Relaxed point defects in WMoO6 (Amm2)

Each is one defect in a periodic cell, named by the atoms that it adds and removes. Nearby atoms may have rearranged, and its site needn't be the most stable one. Unless it was free, the lattice is the bulk crystal's, which may come from another functional.

Ti in place of one W atom (Mo8O48TiW7), loosely relaxed in r2SCAN:
64
Lattice="-7.3635 5.5122 -5.5589 -7.3635 5.5122 5.5589 7.3635 5.5122 -5.5589" pbc="T T T"
O 0.021 9.599 -9.491
O -1.863 8.288 -8.095
O 1.864 8.269 -8.069
Mo -3.669 8.339 -7.621
O -0.014 6.768 -6.807
O -0.001 9.641 -6.82
O -3.682 9.7 -6.562
O -3.63 7.038 -6.494
O 3.667 7.035 -6.497
O -3.731 12.522 -6.479
W 0 10.985 -5.667
O -7.372 14.797 -5.359
O -1.828 5.528 -5.313
O 1.832 5.539 -5.348
Ti -7.367 5.63 -5.269
O -1.851 11.033 -5.3
O -5.43 5.717 -5.211
O 5.43 5.709 -5.178
O -5.511 10.997 -5.239
Mo -3.69 5.622 -4.783
Mo 3.681 5.623 -4.78
Mo -3.676 11.035 -4.82
O 0.001 9.565 -4.057
O 0.017 4.051 -3.952
O 0.008 6.842 -4.024
O -7.364 12.37 -3.985
O -7.36 9.641 -3.925
O -7.355 6.933 -3.843
O -3.671 4.244 -3.733
O 3.644 4.244 -3.733
O -3.497 6.953 -3.665
O 3.48 6.954 -3.665
O -3.613 9.69 -3.732
O -3.667 12.37 -3.736
W 0.004 8.205 -2.918
W -7.361 8.332 -2.751
W -7.366 13.45 -2.593
O 1.845 2.743 -2.494
O -1.842 2.763 -2.516
O -9.25 8.3 -2.446
O -5.476 8.312 -2.432
O -1.677 8.473 -2.239
O 1.68 8.482 -2.227
Mo -3.691 2.826 -2.063
Mo -11.071 8.342 -2.009
Mo -3.651 8.343 -2.008
O -0.001 6.703 -1.313
O -7.364 6.854 -1.198
O 0 4.011 -1.113
O -7.373 9.538 -1.122
O -3.672 4.187 -1.004
O -11.041 9.696 -0.953
O -3.667 9.696 -0.952
O -3.624 7.011 -0.918
W 0 5.449 -0.082
W -7.363 10.709 0.223
O -5.51 5.522 0.255
O -1.849 5.484 0.322
Mo -3.688 5.522 0.739
O -7.365 6.837 1.577
O -3.747 4.175 1.824
O -3.692 6.855 1.825
W -7.365 7.955 2.935
O -7.378 6.688 4.258

Ti in place of one W atom (Mo8O48TiW7, charge +2), loosely relaxed in r2SCAN:
64
Lattice="-7.3635 5.5122 -5.5589 -7.3635 5.5122 5.5589 7.3635 5.5122 -5.5589" pbc="T T T"
O -1.82 8.34 -8.14
O 1.821 8.34 -8.135
Mo -3.672 8.317 -7.63
O -0.001 9.624 -6.841
O -0.002 6.728 -6.742
O 3.634 6.98 -6.555
O -3.616 6.988 -6.539
O -3.673 9.642 -6.539
O -3.743 12.499 -6.536
W -0.002 10.974 -5.688
O -1.83 5.501 -5.298
O 1.839 5.516 -5.307
Ti -7.364 5.82 -5.281
O -5.503 10.987 -5.251
O -1.854 11.037 -5.324
O -7.379 14.761 -5.338
O -5.474 5.606 -5.218
O 5.479 5.603 -5.212
Mo -3.68 5.61 -4.787
Mo 3.68 5.612 -4.788
Mo -3.675 11.041 -4.821
O -0.005 9.563 -4.081
O -7.355 15.064 -4.079
O -0.006 6.829 -4.015
O 0.016 4.07 -3.881
O -7.364 6.996 -3.88
O -7.356 9.675 -3.88
O -7.364 12.325 -3.929
O -3.686 12.404 -3.772
O -3.655 4.279 -3.695
O 3.656 4.285 -3.69
O -3.539 6.976 -3.724
O 3.548 6.986 -3.733
O -3.597 9.724 -3.702
W -0.001 8.211 -2.933
W -7.361 8.383 -2.704
O 1.855 2.743 -2.496
O -1.851 2.753 -2.511
W -7.366 13.375 -2.512
O -9.242 8.329 -2.434
O -5.48 8.322 -2.431
O -1.658 8.509 -2.204
O 1.66 8.508 -2.208
Mo -3.692 2.806 -2.076
Mo -11.076 8.354 -2.013
Mo -3.647 8.355 -2.008
O -0.004 6.713 -1.297
O -7.365 6.843 -1.221
O -0.003 4.008 -1.097
O -7.357 9.522 -1.057
O -3.68 4.125 -0.978
O -3.616 6.994 -0.964
O -11.035 9.665 -0.911
O -3.685 9.668 -0.91
W -0.001 5.453 -0.075
O -5.509 5.523 0.235
O -1.859 5.475 0.316
W -7.362 10.695 0.286
Mo -3.69 5.529 0.741
O -7.366 6.857 1.572
O -3.68 6.888 1.795
O -3.764 4.209 1.856
W -7.366 7.981 2.913
O -7.371 6.743 4.271

Ti in place of one W atom (Mo8O48TiW7, charge -1, atomic moments summing to 0.8 μB), loosely relaxed in r2SCAN:
64
Lattice="-7.3635 5.5122 -5.5589 -7.3635 5.5122 5.5589 7.3635 5.5122 -5.5589" pbc="T T T"
O 0.005 9.613 -9.515
O -1.845 8.276 -8.009
O 1.853 8.271 -8.013
Mo -3.676 8.291 -7.545
O 0.005 6.829 -6.689
O 0.005 9.672 -6.742
O -3.629 6.965 -6.452
O 3.65 6.958 -6.466
O -3.689 9.634 -6.463
O -3.678 12.447 -6.464
W -0.004 11.021 -5.594
Ti -7.362 5.621 -5.535
O 5.457 5.476 -5.351
O -5.447 5.494 -5.341
O -1.85 5.5 -5.188
O 1.862 5.521 -5.178
O -5.501 11.032 -5.227
O -1.856 11.015 -5.238
Mo -3.7 5.528 -4.765
Mo 3.713 5.53 -4.765
Mo -3.685 11.028 -4.765
O -0.006 9.598 -3.994
O 0.015 4.081 -3.881
O -7.376 6.945 -3.944
O -0.012 6.891 -3.884
O -7.353 9.65 -3.92
O -7.366 12.405 -3.941
O -3.709 4.186 -3.679
O 3.719 4.198 -3.666
O -3.707 6.883 -3.677
O 3.741 6.893 -3.689
O -3.687 9.699 -3.667
O -3.675 12.376 -3.698
W -7.366 8.284 -2.792
W -0.004 8.291 -2.799
W -7.362 13.789 -2.825
O 1.886 2.741 -2.47
O -1.876 2.758 -2.473
O -9.21 8.292 -2.435
O -5.516 8.261 -2.439
O -1.85 8.33 -2.402
O 1.849 8.318 -2.418
Mo -3.682 2.78 -1.993
Mo -11.03 8.275 -1.986
Mo -3.703 8.274 -1.98
O 0 1.409 -1.21
O 0 6.84 -1.177
O -7.376 6.859 -1.181
O 0.005 9.581 -1.184
O 0.003 4.139 -1.13
O -7.35 9.627 -1.105
O -3.671 4.124 -0.911
O -3.678 6.941 -0.89
O -10.995 9.606 -0.901
O -3.747 9.608 -0.9
W -0.001 5.508 -0.02
W -7.357 10.996 0.023
O -5.51 5.514 0.324
O -1.859 5.509 0.336
Mo -3.681 5.515 0.794
O -7.372 6.889 1.588
O -3.684 4.179 1.882
O -3.671 6.854 1.872
W -7.362 8.189 2.796

Ti in place of one W atom (Mo8O48TiW7, charge +1, atomic moments summing to 0.8 μB), loosely relaxed in r2SCAN:
64
Lattice="-7.3635 5.5122 -5.5589 -7.3635 5.5122 5.5589 7.3635 5.5122 -5.5589" pbc="T T T"
O 0.015 9.587 -9.577
O -1.825 8.324 -8.102
O 1.827 8.307 -8.082
Mo -3.665 8.329 -7.619
O -0.001 9.632 -6.818
O -0.013 6.726 -6.744
O -3.674 9.677 -6.553
O -3.615 7.018 -6.506
O 3.653 7.012 -6.516
O -3.735 12.518 -6.5
W -0.001 10.983 -5.67
O -1.832 5.498 -5.278
O 1.839 5.509 -5.314
Ti -7.366 5.784 -5.282
O -1.852 11.043 -5.302
O -7.368 14.765 -5.322
O -5.463 5.648 -5.249
O 5.465 5.638 -5.22
O -5.508 10.999 -5.24
Mo -3.697 5.609 -4.786
Mo 3.69 5.61 -4.785
Mo -3.676 11.041 -4.815
O -0.001 9.568 -4.061
O 0.006 6.829 -4.011
O 0.022 4.062 -3.902
O -7.358 6.974 -3.861
O -7.357 9.665 -3.894
O -7.365 12.344 -3.927
O -3.689 4.249 -3.723
O 3.667 4.251 -3.719
O -3.541 6.953 -3.693
O 3.528 6.956 -3.697
O -3.607 9.701 -3.721
O -3.682 12.384 -3.741
W 0.003 8.205 -2.927
W -7.361 8.369 -2.715
O 1.857 2.749 -2.491
O -1.854 2.771 -2.517
W -7.366 13.391 -2.51
O -9.243 8.317 -2.44
O -5.482 8.324 -2.426
O -1.67 8.488 -2.228
O 1.673 8.495 -2.22
Mo -3.694 2.816 -2.063
Mo -11.072 8.351 -2.011
Mo -3.649 8.351 -2.008
O -0.004 6.733 -1.286
O -7.367 6.85 -1.206
O -0.002 4.031 -1.107
O -7.371 9.527 -1.076
O -3.678 4.163 -0.994
O -3.62 7.009 -0.936
O -11.031 9.687 -0.941
O -3.677 9.687 -0.939
W -0.001 5.464 -0.071
O -5.51 5.532 0.254
O -1.854 5.485 0.323
W -7.362 10.705 0.265
Mo -3.688 5.528 0.745
O -7.365 6.85 1.589
O -3.754 4.185 1.833
O -3.678 6.869 1.822
W -7.365 7.998 2.914
O -7.382 6.768 4.285

Ti in place of one W atom (Mo18O108TiW17, charge -2), relaxed in r2SCAN:
144
Lattice="-7.3635 8.2683 -8.3383 -7.3635 8.2683 8.3383 7.3635 8.2683 -8.3383" pbc="T T T"
O 0.001 15.108 -15.073
O -1.846 13.78 -13.541
O 1.847 13.779 -13.54
O 0 12.364 -12.27
O 0 15.183 -12.283
O -3.654 12.45 -12.03
O -3.677 15.136 -12.011
O -3.674 17.937 -12.01
O -3.654 20.622 -12.03
O -1.849 11.028 -10.783
O 1.85 11.027 -10.782
O -1.847 16.536 -10.759
Mo -3.681 11.036 -10.325
Mo 3.683 11.037 -10.325
Mo -3.68 16.536 -10.319
O -0.001 9.625 -9.491
O 0.001 12.417 -9.491
O 0 15.126 -9.506
O -3.647 9.701 -9.244
O 3.654 9.701 -9.245
O -3.682 12.386 -9.245
O 3.681 12.386 -9.245
O -3.675 15.194 -9.238
O -3.677 17.878 -9.238
W 0.001 13.774 -8.362
O -5.454 8.271 -8.017
O -1.837 8.267 -7.968
O 1.837 8.27 -7.967
O 5.453 8.264 -8.02
O -5.509 13.782 -7.991
O -1.851 13.78 -7.989
O 1.852 13.78 -7.989
O -5.509 19.292 -7.991
Mo -3.731 8.268 -7.532
Mo 3.729 8.267 -7.532
Mo -3.682 13.771 -7.545
Mo -3.683 19.301 -7.545
O 0.001 6.827 -6.678
O -7.365 9.696 -6.737
O 0 9.712 -6.677
O -7.363 12.403 -6.724
O 0 12.413 -6.698
O -7.363 15.184 -6.722
O 0.001 15.19 -6.746
O -7.365 17.89 -6.721
O -7.364 20.67 -6.724
O -3.682 12.433 -6.464
O -3.684 15.12 -6.469
O -3.683 17.953 -6.469
O -3.684 20.639 -6.463
O -3.68 6.915 -6.443
O 3.681 6.914 -6.443
O -3.681 9.622 -6.443
O 3.681 9.621 -6.444
W -7.363 11.02 -5.609
W -7.364 16.537 -5.584
W -7.363 22.053 -5.608
W 0 11.071 -5.541
O -1.853 5.49 -5.177
O 1.854 5.49 -5.176
O -9.209 11.024 -5.203
O -5.517 11.024 -5.203
O -1.854 11.048 -5.176
O 1.855 11.048 -5.176
O -9.219 16.537 -5.227
O -5.508 16.537 -5.227
O -1.856 16.537 -5.235
Mo -3.689 5.532 -4.766
Mo 3.689 5.532 -4.765
Mo -3.689 11.003 -4.766
Mo 3.689 11.003 -4.765
Mo -3.682 16.536 -4.77
O -0.002 15.15 -3.989
O 0.001 4.083 -3.898
O 0 6.912 -3.92
O -7.364 9.62 -3.946
O 0 9.626 -3.919
O -7.365 12.44 -3.932
O -0.001 12.455 -3.897
O -7.365 15.151 -3.945
O -7.363 17.921 -3.945
O -3.707 4.182 -3.692
O -3.689 6.867 -3.672
O -3.686 9.668 -3.673
O -3.711 12.353 -3.691
O -11.037 15.197 -3.691
O -3.689 15.197 -3.691
O -11.039 17.878 -3.692
O -3.689 17.877 -3.692
W -7.364 8.268 -2.812
W 0 8.269 -2.79
W -7.365 13.798 -2.803
W -0.001 13.872 -2.765
W -7.363 19.275 -2.803
O -1.883 2.764 -2.468
O 1.884 2.762 -2.465
O -1.885 13.775 -2.466
O 1.885 13.772 -2.47
O -5.516 8.268 -2.421
O -1.854 8.268 -2.414
O 1.855 8.269 -2.414
O -9.213 13.779 -2.443
O -5.516 13.777 -2.445
Mo -3.683 8.267 -1.981
Mo -11.047 13.767 -1.986
Mo -3.683 13.767 -1.987
O -0.002 1.396 -1.252
O 0.003 15.138 -1.253
O 0.001 4.162 -1.163
O 0 6.871 -1.151
O -7.364 9.678 -1.168
O -7.365 12.387 -1.153
O -0.002 12.374 -1.163
O -7.362 15.181 -1.152
O 0 9.664 -1.15
O -3.686 6.926 -0.9
O -3.689 9.61 -0.9
O -11.044 12.42 -0.905
O -3.682 12.419 -0.905
O -11.018 15.105 -0.906
O -3.717 15.103 -0.906
W 0 5.501 -0.025
W -7.364 11.031 -0.024
W -0.001 11.037 -0.025
W -7.364 16.537 -0.005
O -1.854 5.513 0.347
O -9.215 11.025 0.349
O -5.512 11.025 0.349
O -1.855 11.023 0.347
Mo -3.68 5.502 0.794
Mo -3.681 11.033 0.793
O -7.365 9.617 1.594
O -7.363 12.394 1.639
O -3.678 4.164 1.874
O -3.681 6.85 1.87
O -3.679 9.684 1.869
O -3.681 12.371 1.875
W -7.364 8.269 2.741
W -7.363 13.737 2.796
O -5.508 8.269 3.104
Mo -3.682 8.268 3.568
O -7.363 9.658 4.349
W -7.363 10.937 5.571
Ti -7.365 8.271 8.222
